Relaxed point defects in Be7Te5H4 (P1)

Each is one defect in a periodic cell, named by the atoms that it adds and removes. Nearby atoms may have rearranged, and its site needn't be the most stable one. Unless it was free, the lattice is the bulk crystal's, which may come from another functional.

Sb in place of one Te atom (Be49H28SbTe34, charge +1), relaxed in HSE06:
112
Lattice="-9.9752 -3.4685 0.0019 -7.9784 6.9366 0.0018 -4.0133 0.2127 -19.6206" pbc="T T T"
Be -15.957 0.206 -19.608
Be -7.975 0.197 -19.609
Be -21.949 3.669 -19.607
Be -17.956 3.667 -19.605
Be -13.961 3.657 -19.598
Be -9.969 3.672 -19.594
Te -13.971 -0.946 -18.851
Te -9.984 -0.948 -18.855
Te -19.964 2.52 -18.832
Te -15.972 2.517 -18.831
Te -11.971 2.513 -18.836
Te -7.98 2.514 -18.835
Te -13.973 5.978 -18.838
Be -9.997 -0.959 -16.439
Be -13.969 -0.94 -16.44
Be -19.989 2.507 -16.414
Be -15.986 2.504 -16.415
Be -11.993 2.504 -16.425
Be -8.018 2.518 -16.423
Be -13.993 5.943 -16.422
Te -11.989 -2.103 -15.63
Te -5.979 1.34 -15.622
Te -17.985 1.354 -15.597
Te -13.99 1.36 -15.605
Te -9.992 1.353 -15.6
Te -15.999 4.819 -15.603
Te -12.001 4.807 -15.605
Be -6.272 1.511 -13.289
Be -12.089 -2.028 -13.236
Be -18.042 1.374 -13.187
Be -13.992 1.366 -13.188
Be -10.032 1.391 -13.19
Be -16.018 4.819 -13.194
Be -12.086 4.833 -13.196
Sb -3.824 0.087 -12.252
Te -15.972 0.191 -12.331
Te -11.987 0.224 -12.349
Te -7.964 0.177 -12.317
Te -14.042 3.647 -12.344
Te -18.055 3.651 -12.337
Te -10.009 3.677 -12.329
Be -16.014 0.189 -9.874
Be -12.015 0.2 -9.901
Be -8.016 0.199 -9.866
Be -4.082 0.219 -9.873
Be -18.02 3.664 -9.893
Be -14.026 3.66 -9.898
Be -10.035 3.667 -9.884
Te -10.027 -0.954 -9.108
Te -6.042 -0.968 -9.076
Te -14.013 -0.94 -9.085
Te -16.026 2.511 -9.099
Te -12.03 2.515 -9.102
Te -8.037 2.517 -9.095
Te -10.032 5.984 -9.093
Be -10.056 -0.955 -6.658
Be -12.056 2.517 -6.656
Be -6.077 -0.957 -6.637
Be -14.048 -0.945 -6.648
Be -16.049 2.515 -6.646
Be -8.067 2.516 -6.648
Be -10.069 5.986 -6.636
Te -12.054 -2.101 -5.862
Te -8.072 -2.109 -5.852
Te -14.049 1.366 -5.861
Te -10.063 1.36 -5.873
Te -6.071 1.368 -5.865
Te -12.058 4.828 -5.851
Te -8.07 4.831 -5.859
H -10.578 -3.245 -3.584
H -12.611 0.192 -3.554
H -8.59 0.211 -3.599
H -4.598 0.234 -3.579
H -14.571 3.69 -3.574
H -10.599 3.661 -3.557
Be -11.524 -2.184 -3.485
Be -7.54 -2.19 -3.476
Be -13.527 1.284 -3.486
Be -9.532 1.275 -3.501
Be -5.541 1.301 -3.491
H -6.634 3.67 -3.542
Be -11.533 4.736 -3.474
Be -7.562 4.742 -3.471
H -10.763 -1.058 -3.057
H -6.784 -1.057 -3.052
H -12.763 2.41 -3.056
H -8.776 2.402 -3.067
H -4.789 2.436 -3.064
H -10.782 5.872 -3.061
H -16.773 2.39 -3.034
Be -7.528 0.094 -2.654
Be -11.52 0.078 -2.641
Be -3.533 0.084 -2.646
H -6.61 1.176 -2.553
Be -17.51 3.544 -2.626
Be -13.515 3.546 -2.628
Be -9.53 3.53 -2.627
Be -5.54 3.568 -2.636
H -8.577 -2.345 -2.508
H -10.583 1.143 -2.549
H -2.6 1.148 -2.533
H -14.597 1.184 -2.549
H -12.587 4.618 -2.516
H -8.618 4.615 -2.519
H -4.15 -0.068 -1.381
H -12.155 -0.049 -1.378
H -8.169 -0.01 -1.394
H -10.151 3.336 -1.367
H -18.179 3.439 -1.376
H -14.165 3.387 -1.375
H -6.15 3.421 -1.365
Be -7.953 -0.006 -0.002

Sb in place of one Te atom (Be49H28SbTe34, atomic moments summing to 0.6 μB), relaxed in HSE06:
112
Lattice="-9.9752 -3.4685 0.0019 -7.9784 6.9366 0.0018 -4.0133 0.2127 -19.6206" pbc="T T T"
Be -15.973 0.208 -19.61
Be -7.99 0.204 -19.614
Be -17.969 3.671 -19.608
Be -13.979 3.668 -19.607
Be -9.988 3.674 -19.609
Be -11.984 7.14 -19.61
Te -13.988 -0.945 -18.847
Te -9.996 -0.945 -18.846
Te -19.975 2.521 -18.832
Te -15.987 2.523 -18.831
Te -11.992 2.516 -18.843
Te -8.002 2.521 -18.84
Te -13.989 5.988 -18.836
Be -10.017 -0.953 -16.414
Be -14.001 -0.949 -16.418
Be -16.001 2.506 -16.398
Be -12.012 2.515 -16.412
Be -8.022 2.515 -16.408
Be -14.004 5.967 -16.403
Be -10.029 5.982 -16.399
Te -12.013 -2.098 -15.614
Te -18.004 1.36 -15.594
Te -14.005 1.36 -15.594
Te -10.014 1.364 -15.596
Te -6.016 1.356 -15.611
Te -16.011 4.825 -15.6
Te -12.018 4.817 -15.596
Be -12.079 -2.063 -13.195
Be -18.017 1.367 -13.161
Be -14.008 1.363 -13.159
Be -10.007 1.37 -13.163
Be -6.042 1.391 -13.204
Be -16.025 4.821 -13.165
Be -12.061 4.845 -13.163
Te -12.001 0.216 -12.352
Sb -3.983 0.147 -12.302
Te -15.994 0.192 -12.348
Te -7.983 0.192 -12.337
Te -18.048 3.672 -12.345
Te -14.039 3.659 -12.349
Te -10.019 3.675 -12.35
Be -16.001 0.191 -9.903
Be -12.018 0.201 -9.911
Be -8.014 0.196 -9.895
Be -4.056 0.203 -9.914
Be -18.018 3.661 -9.905
Be -14.019 3.661 -9.909
Be -10.025 3.672 -9.909
Te -10.024 -0.953 -9.112
Te -6.037 -0.966 -9.088
Te -14.009 -0.947 -9.094
Te -16.019 2.512 -9.104
Te -12.02 2.519 -9.101
Te -8.028 2.521 -9.105
Te -10.033 5.983 -9.091
Be -10.049 -0.957 -6.673
Be -6.069 -0.959 -6.662
Be -14.04 -0.947 -6.667
Be -16.037 2.513 -6.664
Be -12.046 2.516 -6.665
Be -8.054 2.513 -6.667
Be -10.049 5.981 -6.661
Te -12.047 -2.104 -5.861
Te -8.063 -2.111 -5.851
Te -14.042 1.364 -5.857
Te -10.052 1.36 -5.866
Te -6.061 1.363 -5.861
Te -12.049 4.83 -5.856
Te -8.058 4.827 -5.856
H -10.574 -3.25 -3.582
H -12.591 0.2 -3.566
H -8.578 0.213 -3.592
H -4.585 0.232 -3.586
H -14.565 3.689 -3.576
H -10.579 3.671 -3.578
H -6.604 3.676 -3.567
Be -11.521 -2.19 -3.49
Be -7.537 -2.194 -3.481
Be -13.52 1.279 -3.486
Be -9.526 1.271 -3.497
Be -5.536 1.289 -3.49
Be -11.524 4.735 -3.486
Be -7.546 4.738 -3.484
H -10.78 5.868 -3.05
H -10.767 -1.065 -3.046
H -6.781 -1.066 -3.043
H -16.767 2.388 -3.031
H -12.763 2.405 -3.049
H -8.777 2.396 -3.048
H -4.789 2.422 -3.048
Be -11.517 0.077 -2.635
Be -7.521 0.084 -2.644
Be -3.534 0.08 -2.641
Be -17.505 3.54 -2.625
Be -13.512 3.544 -2.628
Be -9.526 3.535 -2.63
Be -5.537 3.561 -2.63
H -8.574 -2.349 -2.514
H -10.57 1.131 -2.536
H -2.595 1.14 -2.533
H -14.579 1.164 -2.535
H -6.591 1.154 -2.539
H -12.574 4.608 -2.524
H -8.594 4.601 -2.525
H -4.171 -0.063 -1.39
H -12.171 -0.04 -1.385
H -8.174 -0.024 -1.395
H -18.177 3.434 -1.382
H -14.167 3.393 -1.383
H -10.177 3.39 -1.382
H -6.192 3.42 -1.383
Be -7.967 -0.009 0.001

Sb in place of one Te atom (Be49H28SbTe34, charge -1), relaxed in HSE06:
112
Lattice="-9.9752 -3.4685 0.0019 -7.9784 6.9366 0.0018 -4.0133 0.2127 -19.6206" pbc="T T T"
Be -15.972 0.209 -19.597
Be -11.984 0.208 -19.606
Be -7.992 0.205 -19.605
Be -17.971 3.672 -19.601
Be -13.981 3.674 -19.601
Be -9.992 3.679 -19.605
Be -11.989 7.145 -19.601
Te -13.989 -0.943 -18.83
Te -10 -0.945 -18.84
Te -19.979 2.527 -18.828
Te -15.987 2.526 -18.824
Te -11.997 2.523 -18.836
Te -8.007 2.525 -18.843
Te -13.991 5.99 -18.827
Be -14.011 -0.961 -16.382
Be -10.023 -0.953 -16.394
Be -20.008 2.52 -16.38
Be -16.006 2.511 -16.379
Be -12.018 2.521 -16.392
Be -8.025 2.513 -16.396
Be -14.002 5.988 -16.38
Te -12.009 -2.096 -15.593
Te -18.01 1.367 -15.587
Te -14.011 1.362 -15.582
Te -10.026 1.368 -15.588
Te -6.042 1.373 -15.595
Te -16.004 4.832 -15.591
Te -12.019 4.824 -15.585
Be -12.064 -2.141 -13.13
Be -5.991 1.321 -13.131
Be -17.998 1.369 -13.132
Be -14.022 1.354 -13.128
Be -10.021 1.353 -13.131
Be -15.998 4.821 -13.136
Be -12.009 4.883 -13.123
Te -16.021 0.198 -12.355
Te -12.02 0.206 -12.358
Sb -4.041 0.208 -12.351
Te -14.004 3.673 -12.355
Te -10.018 3.673 -12.358
Te -8.033 0.204 -12.347
Te -18 3.69 -12.35
Be -4.034 0.198 -9.975
Be -15.995 0.193 -9.925
Be -12.024 0.202 -9.929
Be -8.017 0.191 -9.919
Be -18.005 3.659 -9.92
Be -14.009 3.669 -9.925
Be -10.016 3.675 -9.929
Te -14.007 -0.953 -9.102
Te -10.027 -0.951 -9.115
Te -6.025 -0.956 -9.105
Te -16.005 2.513 -9.105
Te -12.012 2.521 -9.103
Te -8.025 2.519 -9.112
Te -10.024 5.983 -9.1
Be -10.046 -0.958 -6.689
Be -6.067 -0.957 -6.689
Be -14.036 -0.948 -6.688
Be -16.028 2.516 -6.679
Be -12.039 2.518 -6.68
Be -8.048 2.513 -6.687
Be -10.038 5.979 -6.686
Te -12.042 -2.105 -5.869
Te -8.058 -2.108 -5.857
Te -14.035 1.363 -5.863
Te -10.046 1.358 -5.873
Te -6.058 1.362 -5.869
Te -12.045 4.833 -5.869
Te -8.048 4.827 -5.865
H -10.577 -3.25 -3.582
H -12.596 0.198 -3.56
H -8.583 0.212 -3.588
H -4.59 0.231 -3.585
H -14.568 3.688 -3.576
H -10.584 3.672 -3.58
H -6.607 3.677 -3.569
Be -11.525 -2.19 -3.499
Be -7.541 -2.193 -3.49
Be -13.524 1.278 -3.494
Be -9.531 1.271 -3.504
Be -5.541 1.289 -3.5
Be -11.529 4.738 -3.5
Be -7.549 4.739 -3.494
H -10.785 5.868 -3.054
H -10.772 -1.066 -3.049
H -6.787 -1.067 -3.043
H -16.773 2.388 -3.032
H -12.769 2.403 -3.05
H -8.785 2.395 -3.047
H -4.797 2.421 -3.05
Be -11.52 0.075 -2.632
Be -7.526 0.083 -2.64
Be -3.538 0.08 -2.641
Be -17.509 3.54 -2.625
Be -13.514 3.544 -2.63
Be -9.531 3.536 -2.631
Be -5.543 3.56 -2.63
H -8.576 -2.35 -2.523
H -10.573 1.13 -2.542
H -2.598 1.139 -2.541
H -14.582 1.161 -2.54
H -6.595 1.152 -2.547
H -12.577 4.608 -2.536
H -8.596 4.6 -2.533
H -4.165 -0.065 -1.386
H -12.159 -0.046 -1.376
H -8.17 -0.026 -1.387
H -18.174 3.441 -1.378
H -14.161 3.397 -1.38
H -10.174 3.394 -1.38
H -6.196 3.421 -1.383
